Relaxed structures from a DFT study of C substituting for Si at the (211) twin boundary in C11b WSi2

They can include metastable forms and reference structures, such as a clean host or a free molecule. Learned potentials proposed many of the starting structures, and made any amorphous part.

A periodic cell (CSi107W54), relaxed in r2SCAN with the first 27 atoms held:
162
Lattice="9.3358 3.9674 0 -2.8725 7.9348 0 0 0 25.8618" pbc="T T T"
W 0.801 2.884 0
Si 3.208 4.11 0
Si 0.976 5.38 0
Si 8.158 5.38 0
W 2.955 6.852 0
Si -1.82 8.077 0
Si 5.362 8.077 0
Si 3.13 9.347 0
W 5.109 10.819 0
Si 2.856 1.69 1.214
Si 5.011 5.657 1.214
Si 7.165 9.625 1.214
W 5.042 3.079 1.57
W 0.015 7.047 1.57
W 7.197 7.046 1.57
Si 0.013 4.447 1.991
Si 7.195 4.447 1.991
Si 2.168 8.414 1.991
Si 0.013 4.447 23.871
Si 7.195 4.447 23.871
Si 2.168 8.414 23.871
W 5.042 3.079 24.292
W 0.015 7.047 24.292
W 7.197 7.046 24.292
Si 2.856 1.69 24.648
Si 5.011 5.657 24.648
Si 7.165 9.625 24.648
Si 0.041 1.906 2.447
Si 2.196 5.873 2.443
Si 4.35 9.841 2.445
W 4.305 7.282 2.949
W 6.46 11.25 2.948
W 2.15 3.315 2.95
Si 4.291 4.709 3.432
Si -0.733 8.681 3.428
Si 6.449 8.679 3.425
Si 4.325 2.174 3.86
Si -0.702 6.143 3.864
Si 6.481 6.142 3.861
W -0.707 3.57 4.332
W 6.476 3.569 4.332
W 1.447 7.539 4.333
Si 1.443 4.987 4.834
Si 8.628 4.987 4.839
Si 3.598 8.956 4.838
Si 1.46 2.442 5.278
Si 3.613 6.412 5.259
Si 5.767 10.376 5.266
W 3.61 3.835 5.76
W -1.425 7.806 5.754
W 5.766 7.806 5.756
Si -1.42 5.237 6.232
Si 5.762 5.236 6.226
Si 0.731 9.216 6.235
Si 5.757 2.699 6.705
Si 0.732 6.673 6.708
Si 7.928 6.661 6.698
W 0.741 4.103 7.147
W 7.913 4.097 7.142
W 2.896 8.07 7.149
Si 2.903 5.496 7.586
Si 0.767 1.518 7.694
Si 5.039 9.464 7.654
Si -2.128 6.918 8.095
Si 5.053 6.92 8.086
Si 2.847 2.931 8.233
W 0.049 8.283 8.525
W 5.036 4.373 8.579
W 7.21 8.321 8.579
Si -0.002 5.784 9.056
Si 7.19 5.764 9.061
Si 2.125 9.719 9.072
Si 0.097 3.172 9.478
Si 7.24 3.229 9.5
Si 2.2 7.179 9.503
W 4.343 8.586 9.949
W -0.02 0.62 9.95
W 2.162 4.662 10.013
Si 4.309 6.038 10.47
Si 6.463 10.004 10.458
Si 4.293 3.452 10.894
Si 6.483 7.449 10.931
Si -0.734 7.631 10.911
W 6.467 4.849 11.357
W -0.714 4.855 11.352
W 1.497 8.804 11.378
Si -0.61 2.268 11.68
Si 3.648 10.212 11.686
C 1.421 4.285 11.832
Si 1.354 6.342 11.779
Si 3.344 2.506 12.839
Si 8.302 3.821 12.903
W 3.514 5.049 12.934
Si -1.681 6.524 12.893
Si 5.483 6.519 12.903
Si 3.252 7.786 12.923
W 5.657 9.013 12.939
W 1.341 1.059 13.042
Si 1.221 3.647 13.524
Si -0.759 2.251 14.123
Si 1.407 6.309 14.134
Si 3.613 10.201 14.148
W -0.786 4.857 14.537
W 6.443 4.851 14.499
W 1.413 8.835 14.537
Si 4.292 3.47 14.889
Si -0.762 7.451 14.936
Si 6.427 7.453 14.918
Si 2.137 2.031 15.411
Si 4.256 6.024 15.356
Si 6.398 10.001 15.395
W 2.128 4.607 15.835
W -0.007 0.657 15.92
W 4.304 8.585 15.906
Si -0.023 3.209 16.381
Si 7.187 3.226 16.357
Si 2.16 7.191 16.36
Si -0.028 5.764 16.804
Si 7.154 5.757 16.798
Si 2.136 9.732 16.802
W 5.001 4.367 17.272
W -0.008 8.326 17.302
W 7.16 8.329 17.292
Si 2.862 2.955 17.769
Si -2.164 6.918 17.775
Si 5.017 6.916 17.771
Si 0.699 1.524 18.214
Si 2.857 5.491 18.215
Si 5.005 9.462 18.208
W 0.71 4.099 18.701
W 7.878 4.096 18.71
W 2.857 8.063 18.704
Si 5.735 2.7 19.169
Si 0.709 6.665 19.171
Si 7.888 6.665 19.171
Si -1.453 5.235 19.632
Si 5.73 5.235 19.629
Si 0.704 9.204 19.635
W 3.585 3.836 20.099
W -1.445 7.804 20.104
W 5.736 7.803 20.102
Si 1.436 2.441 20.6
Si 3.59 6.408 20.598
Si 5.743 10.374 20.599
Si 1.423 4.984 21.027
Si 8.604 4.983 21.026
Si 3.578 8.951 21.025
W -0.724 3.569 21.523
W 6.457 3.568 21.526
W 1.43 7.536 21.525
Si 4.31 2.174 22.004
Si -0.717 6.141 22.003
Si 6.464 6.141 22.002
Si 4.281 4.709 22.44
Si -0.746 8.677 22.441
Si 6.435 8.676 22.44
W 2.14 3.313 22.907
W 4.294 7.279 22.907
W 6.449 11.247 22.908
Si 0.033 1.905 23.418
Si 2.188 5.872 23.42
Si 4.342 9.84 23.419

A slab (CSi107W54), relaxed in r2SCAN with the first 27 atoms held:
162
Lattice="9.3358 3.9674 0 -2.8725 7.9348 0 0 0 38.05" pbc="T T F"
Si 0.029 4.459 16.328
Si 7.211 4.459 16.328
Si 2.183 8.426 16.328
W 5.057 3.091 16.752
W 0.03 7.058 16.752
W 7.212 7.058 16.752
Si 2.868 1.698 17.099
Si 5.023 5.665 17.099
Si 7.177 9.633 17.099
W 0.805 2.892 18.322
Si 3.208 4.113 18.301
Si 0.98 5.388 18.327
Si 8.161 5.387 18.327
W 2.959 6.859 18.322
Si -1.819 8.081 18.301
Si 5.363 8.081 18.301
Si 3.134 9.355 18.327
W 5.113 10.826 18.322
Si 2.838 1.694 19.545
Si 4.993 5.662 19.545
Si 7.147 9.629 19.545
W 5.024 3.082 19.888
W -0.003 7.05 19.888
W 7.179 7.05 19.888
Si 0.002 4.45 20.311
Si 7.183 4.449 20.311
Si 2.156 8.417 20.311
Si 1.235 6.333 6.495
Si 8.416 6.333 6.495
Si 3.389 10.3 6.495
W -0.725 4.819 7.058
W 6.456 4.819 7.058
W 1.429 8.787 7.058
Si 4.274 3.494 7.413
Si -0.753 7.462 7.413
Si 6.428 7.462 7.413
Si 2.178 2.005 7.846
Si 4.332 5.973 7.846
Si 6.487 9.94 7.846
W 0.004 0.66 8.361
W 2.158 4.627 8.361
W 4.313 8.595 8.361
Si 0.028 3.203 8.73
Si 7.209 3.203 8.73
Si 2.182 7.17 8.73
Si 0.004 5.776 9.274
Si 7.186 5.776 9.274
Si 2.159 9.743 9.274
W 5.041 4.364 9.784
W 0.014 8.332 9.784
W 7.196 8.332 9.784
Si 2.884 2.96 10.198
Si -2.143 6.928 10.198
Si 5.039 6.928 10.198
Si 0.731 1.537 10.645
Si 2.885 5.505 10.645
Si 5.04 9.472 10.645
W 0.737 4.107 11.154
W 7.918 4.106 11.155
W 2.892 8.074 11.155
Si 5.769 2.704 11.622
Si 0.742 6.672 11.622
Si 7.923 6.672 11.622
Si -1.421 5.253 12.089
Si 5.761 5.253 12.089
Si 0.734 9.221 12.089
W 3.608 3.849 12.567
W -1.419 7.816 12.567
W 5.763 7.816 12.567
Si 1.462 2.45 13.047
Si 3.616 6.418 13.047
Si 5.771 10.385 13.047
Si 1.448 4.995 13.471
Si 8.629 4.995 13.471
Si 3.602 8.962 13.471
W -0.699 3.582 13.981
W 6.483 3.582 13.981
W 1.456 7.549 13.981
Si 4.332 2.186 14.457
Si -0.695 6.153 14.457
Si 6.487 6.153 14.458
Si 4.301 4.723 14.889
Si -0.726 8.69 14.889
Si 6.455 8.69 14.889
W 2.158 3.325 15.371
W 4.312 7.293 15.372
W 6.467 11.26 15.372
Si 0.05 1.916 15.87
Si 2.204 5.884 15.87
Si 4.358 9.851 15.87
Si 0.022 1.91 20.77
Si 2.177 5.877 20.77
Si 4.331 9.845 20.77
W 2.129 3.317 21.281
W 4.284 7.284 21.28
W 6.438 11.252 21.282
Si 4.271 4.713 21.749
Si -0.757 8.68 21.75
Si 6.424 8.68 21.751
Si 4.302 2.175 22.183
Si -0.726 6.143 22.184
Si 6.456 6.144 22.184
W -0.734 3.572 22.659
W 6.449 3.572 22.658
W 1.422 7.539 22.658
Si 1.415 4.988 23.167
Si 8.594 4.99 23.17
Si 3.57 8.957 23.166
Si 1.429 2.444 23.588
Si 3.587 6.41 23.586
Si 5.739 10.379 23.591
W 3.583 3.842 24.085
W -1.449 7.809 24.088
W 5.732 7.809 24.091
Si -1.455 5.241 24.564
Si 5.73 5.24 24.561
Si 0.701 9.206 24.559
Si 5.733 2.7 25.026
Si 0.703 6.664 25.021
Si 7.883 6.668 25.032
W 0.697 4.101 25.478
W 7.88 4.103 25.484
W 2.857 8.064 25.479
Si 0.702 1.538 25.962
Si 2.862 5.502 25.956
Si 5.014 9.471 25.967
Si 2.864 2.954 26.424
Si -2.168 6.923 26.44
Si 5.015 6.915 26.44
W 5.018 4.348 26.909
W -0.019 8.326 26.888
W 7.162 8.326 26.903
Si -0.027 5.763 27.405
Si 7.155 5.755 27.42
Si 2.145 9.709 27.385
Si -0.031 3.218 27.861
Si 7.157 3.21 27.872
Si 2.128 7.169 27.86
W -0.017 0.657 28.282
W 2.127 4.619 28.25
W 4.301 8.57 28.277
Si 2.151 2.06 28.744
Si 4.273 6.004 28.803
Si 6.423 10.006 28.788
Si 4.307 3.414 29.292
Si -0.721 7.44 29.344
Si 6.446 7.418 29.342
W 1.436 8.802 29.628
W -0.781 4.902 29.685
W 6.447 4.879 29.715
Si -0.731 2.268 30.225
Si 1.429 6.229 30.229
Si 3.587 10.191 30.221
Si 1.24 3.775 30.562
Si 8.588 3.777 30.661
Si 3.509 7.7 30.652
W 1.528 1.276 31.013
W 3.468 4.865 31.028
W 5.708 9.043 31.011
C 2.678 2.999 31.529
Si 5.43 6.519 31.568
Si -1.642 6.651 31.572

A slab (CSi107W54), relaxed in r2SCAN with the first 27 atoms held:
162
Lattice="9.3358 3.9674 0 -2.8725 7.9348 0 0 0 38.05" pbc="T T F"
Si 0.029 4.459 16.328
Si 7.211 4.459 16.328
Si 2.183 8.426 16.328
W 5.057 3.091 16.752
W 0.03 7.058 16.752
W 7.212 7.058 16.752
Si 2.868 1.698 17.099
Si 5.023 5.665 17.099
Si 7.177 9.633 17.099
W 0.805 2.892 18.322
Si 3.208 4.113 18.301
Si 0.98 5.388 18.327
Si 8.161 5.387 18.327
W 2.959 6.859 18.322
Si -1.819 8.081 18.301
Si 5.363 8.081 18.301
Si 3.134 9.355 18.327
W 5.113 10.826 18.322
Si 2.838 1.694 19.545
Si 4.993 5.662 19.545
Si 7.147 9.629 19.545
W 5.024 3.082 19.888
W -0.003 7.05 19.888
W 7.179 7.05 19.888
Si 0.002 4.45 20.311
Si 7.183 4.449 20.311
Si 2.156 8.417 20.311
Si 1.235 6.332 6.494
Si 8.417 6.332 6.494
Si 3.39 10.3 6.494
W -0.725 4.819 7.057
W 6.457 4.819 7.057
W 1.43 8.787 7.057
Si 4.274 3.494 7.413
Si -0.753 7.462 7.413
Si 6.428 7.462 7.413
Si 2.178 2.005 7.845
Si 4.333 5.973 7.845
Si 6.487 9.94 7.845
W 0.004 0.66 8.36
W 2.159 4.627 8.36
W 4.313 8.595 8.36
Si 0.028 3.203 8.729
Si 7.21 3.203 8.73
Si 2.183 7.17 8.73
Si 0.005 5.776 9.274
Si 7.186 5.776 9.274
Si 2.159 9.743 9.274
W 5.041 4.364 9.784
W 0.015 8.332 9.784
W 7.196 8.332 9.784
Si 2.885 2.96 10.198
Si -2.142 6.927 10.198
Si 5.039 6.927 10.198
Si 0.731 1.537 10.644
Si 2.886 5.504 10.644
Si 5.04 9.472 10.644
W 0.737 4.106 11.154
W 7.919 4.106 11.154
W 2.892 8.074 11.154
Si 5.769 2.704 11.621
Si 0.742 6.672 11.621
Si 7.923 6.672 11.621
Si -1.42 5.253 12.089
Si 5.761 5.253 12.089
Si 0.734 9.22 12.089
W 3.609 3.849 12.566
W -1.418 7.816 12.566
W 5.763 7.816 12.566
Si 1.462 2.45 13.046
Si 3.617 6.418 13.047
Si 5.771 10.385 13.047
Si 1.448 4.995 13.47
Si 8.629 4.995 13.47
Si 3.602 8.962 13.471
W -0.699 3.582 13.981
W 6.483 3.582 13.981
W 1.456 7.549 13.981
Si 4.333 2.186 14.457
Si -0.694 6.153 14.457
Si 6.487 6.153 14.457
Si 4.301 4.723 14.888
Si -0.726 8.69 14.888
Si 6.455 8.69 14.888
W 2.158 3.325 15.371
W 4.313 7.293 15.372
W 6.467 11.26 15.371
Si 0.05 1.916 15.87
Si 2.204 5.884 15.87
Si 4.358 9.851 15.87
Si 0.023 1.91 20.769
Si 2.178 5.878 20.769
Si 4.331 9.845 20.771
W 2.13 3.318 21.28
W 4.285 7.285 21.282
W 6.439 11.252 21.281
Si -0.755 8.681 21.75
Si 4.271 4.714 21.751
Si 6.425 8.68 21.751
Si 4.303 2.178 22.184
Si -0.724 6.143 22.184
Si 6.457 6.144 22.185
W -0.732 3.571 22.657
W 6.45 3.573 22.659
W 1.423 7.541 22.657
Si 1.417 4.99 23.166
Si 8.596 4.989 23.167
Si 3.569 8.957 23.171
Si 1.432 2.445 23.587
Si 3.586 6.413 23.592
Si 5.741 10.379 23.591
W 3.581 3.845 24.086
W -1.446 7.808 24.085
W 5.736 7.81 24.092
Si -1.45 5.239 24.559
Si 5.729 5.242 24.564
Si 0.707 9.212 24.555
Si 5.731 2.702 25.032
Si 0.709 6.666 25.023
Si 7.886 6.665 25.028
W 0.7 4.099 25.476
W 7.886 4.099 25.48
W 2.853 8.068 25.485
Si 0.705 1.533 25.956
Si 2.856 5.512 25.972
Si 5.015 9.472 25.965
Si 2.863 2.955 26.431
Si -2.16 6.914 26.435
Si 5.013 6.923 26.439
W 5.009 4.364 26.897
W -0.018 8.328 26.874
W 7.179 8.319 26.911
Si 7.155 5.747 27.412
Si -0.006 5.762 27.398
Si 2.133 9.733 27.409
Si -0.023 3.194 27.849
Si 7.16 3.206 27.859
Si 2.114 7.196 27.906
W -0.009 0.631 28.275
W 2.119 4.602 28.264
W 4.298 8.594 28.267
Si 2.119 2.045 28.737
Si 4.261 6.045 28.788
Si 6.459 9.976 28.794
Si 4.294 3.463 29.328
Si -0.663 7.411 29.29
Si 6.463 7.416 29.312
W -0.626 4.891 29.703
W 6.436 4.883 29.693
W 1.397 8.939 29.693
Si -0.748 2.197 30.232
Si 3.595 10.202 30.221
C 1.353 5.311 30.315
Si 8.564 3.703 30.634
Si 3.467 7.753 30.643
Si 1.315 3.466 30.675
W 3.308 5.105 30.917
W 1.435 1.038 30.994
W 5.706 9.003 30.994
Si 5.44 6.534 31.509
Si 3.393 2.622 31.606
Si -1.688 6.542 31.593

A slab (CSi107W54), relaxed in r2SCAN with the first 27 atoms held:
162
Lattice="9.3358 3.9674 0 -2.8725 7.9348 0 0 0 38.05" pbc="T T F"
Si 0.029 4.459 16.328
Si 7.211 4.459 16.328
Si 2.183 8.426 16.328
W 5.057 3.091 16.752
W 0.03 7.058 16.752
W 7.212 7.058 16.752
Si 2.868 1.698 17.099
Si 5.023 5.665 17.099
Si 7.177 9.633 17.099
W 0.805 2.892 18.322
Si 3.208 4.113 18.301
Si 0.98 5.388 18.327
Si 8.161 5.387 18.327
W 2.959 6.859 18.322
Si -1.819 8.081 18.301
Si 5.363 8.081 18.301
Si 3.134 9.355 18.327
W 5.113 10.826 18.322
Si 2.838 1.694 19.545
Si 4.993 5.662 19.545
Si 7.147 9.629 19.545
W 5.024 3.082 19.888
W -0.003 7.05 19.888
W 7.179 7.05 19.888
Si 0.002 4.45 20.311
Si 7.183 4.449 20.311
Si 2.156 8.417 20.311
Si 8.419 6.235 6.522
Si 3.305 10.244 6.487
Si 1.05 6.296 6.68
W -0.75 4.675 7.005
W 6.445 4.777 7.063
W 1.218 8.771 7.123
Si 4.265 3.531 7.403
Si 6.386 7.423 7.394
C -0.754 8.367 7.552
Si 4.327 5.987 7.845
Si 6.538 9.906 7.766
Si 2.171 2.255 7.985
W 0.164 0.65 8.313
W 2.167 4.664 8.388
W 4.304 8.599 8.364
Si 7.255 3.187 8.714
Si 2.172 7.193 8.749
Si -0.013 3.201 8.771
Si -0.035 5.785 9.217
Si 7.181 5.749 9.262
Si 2.163 9.756 9.273
W 5.034 4.366 9.788
W 0.004 8.341 9.802
W 7.186 8.31 9.772
Si -2.136 6.904 10.172
Si 5.037 6.924 10.195
Si 2.898 2.97 10.256
Si 5.037 9.469 10.639
Si 0.73 1.536 10.661
Si 2.888 5.518 10.669
W 0.728 4.118 11.14
W 7.928 4.104 11.14
W 2.885 8.077 11.161
Si 5.773 2.707 11.623
Si 0.732 6.677 11.611
Si 7.919 6.668 11.62
Si -1.428 5.253 12.08
Si 5.76 5.253 12.088
Si 0.733 9.225 12.099
W 3.607 3.854 12.581
W -1.423 7.815 12.562
W 5.763 7.815 12.566
Si 5.77 10.382 13.044
Si 1.46 2.453 13.053
Si 3.616 6.421 13.053
Si 1.444 4.998 13.47
Si 8.629 4.994 13.469
Si 3.602 8.963 13.474
W -0.699 3.582 13.976
W 6.484 3.583 13.978
W 1.453 7.549 13.981
Si 4.333 2.186 14.462
Si -0.696 6.153 14.455
Si 6.487 6.154 14.456
Si 4.302 4.724 14.894
Si -0.727 8.69 14.889
Si 6.455 8.69 14.888
W 2.156 3.325 15.372
W 4.313 7.294 15.373
W 6.467 11.26 15.369
Si 0.048 1.917 15.87
Si 2.203 5.884 15.872
Si 4.359 9.852 15.872
Si 0.023 1.909 20.77
Si 2.177 5.877 20.77
Si 4.331 9.844 20.77
W 2.13 3.316 21.281
W 4.284 7.284 21.281
W 6.438 11.251 21.281
Si 4.271 4.712 21.75
Si -0.756 8.68 21.751
Si 6.425 8.68 21.751
Si 4.302 2.175 22.184
Si -0.725 6.143 22.184
Si 6.457 6.143 22.184
W -0.732 3.571 22.658
W 6.449 3.571 22.658
W 1.422 7.538 22.658
Si 1.415 4.988 23.168
Si 8.596 4.989 23.168
Si 3.569 8.956 23.168
Si 1.431 2.443 23.589
Si 3.586 6.41 23.589
Si 5.74 10.378 23.589
W 3.58 3.841 24.088
W -1.447 7.808 24.088
W 5.735 7.808 24.088
Si -1.451 5.239 24.561
Si 5.73 5.239 24.561
Si 0.703 9.206 24.561
Si 5.731 2.698 25.028
Si 0.704 6.666 25.028
Si 7.886 6.666 25.028
W 0.701 4.099 25.479
W 7.883 4.099 25.479
W 2.856 8.067 25.479
Si 0.706 1.535 25.962
Si 2.86 5.503 25.962
Si 5.015 9.47 25.962
Si 2.862 2.952 26.434
Si -2.165 6.919 26.434
Si 5.016 6.919 26.434
W 5.015 4.355 26.901
W -0.012 8.322 26.901
W 7.169 8.322 26.901
Si -0.021 5.753 27.41
Si 7.161 5.753 27.41
Si 2.134 9.72 27.41
Si -0.021 3.21 27.859
Si 7.16 3.21 27.859
Si 2.133 7.178 27.859
W -0.02 0.646 28.268
W 2.135 4.614 28.268
W 4.289 8.581 28.268
Si 2.125 2.058 28.782
Si 4.28 6.025 28.782
Si 6.434 9.993 28.782
Si 4.304 3.452 29.322
Si -0.723 7.419 29.322
Si 6.459 7.419 29.322
W -0.747 4.877 29.694
W 6.434 4.877 29.694
W 1.407 8.845 29.694
Si -0.728 2.254 30.21
Si 1.426 6.222 30.21
Si 3.58 10.189 30.21
Si 1.368 3.743 30.64
Si 8.549 3.743 30.64
Si 3.522 7.71 30.64
W 1.395 1.1 30.996
W 3.55 5.068 30.996
W 5.704 9.035 30.996
Si 3.356 2.613 31.56
Si -1.671 6.581 31.56
Si 5.511 6.581 31.56
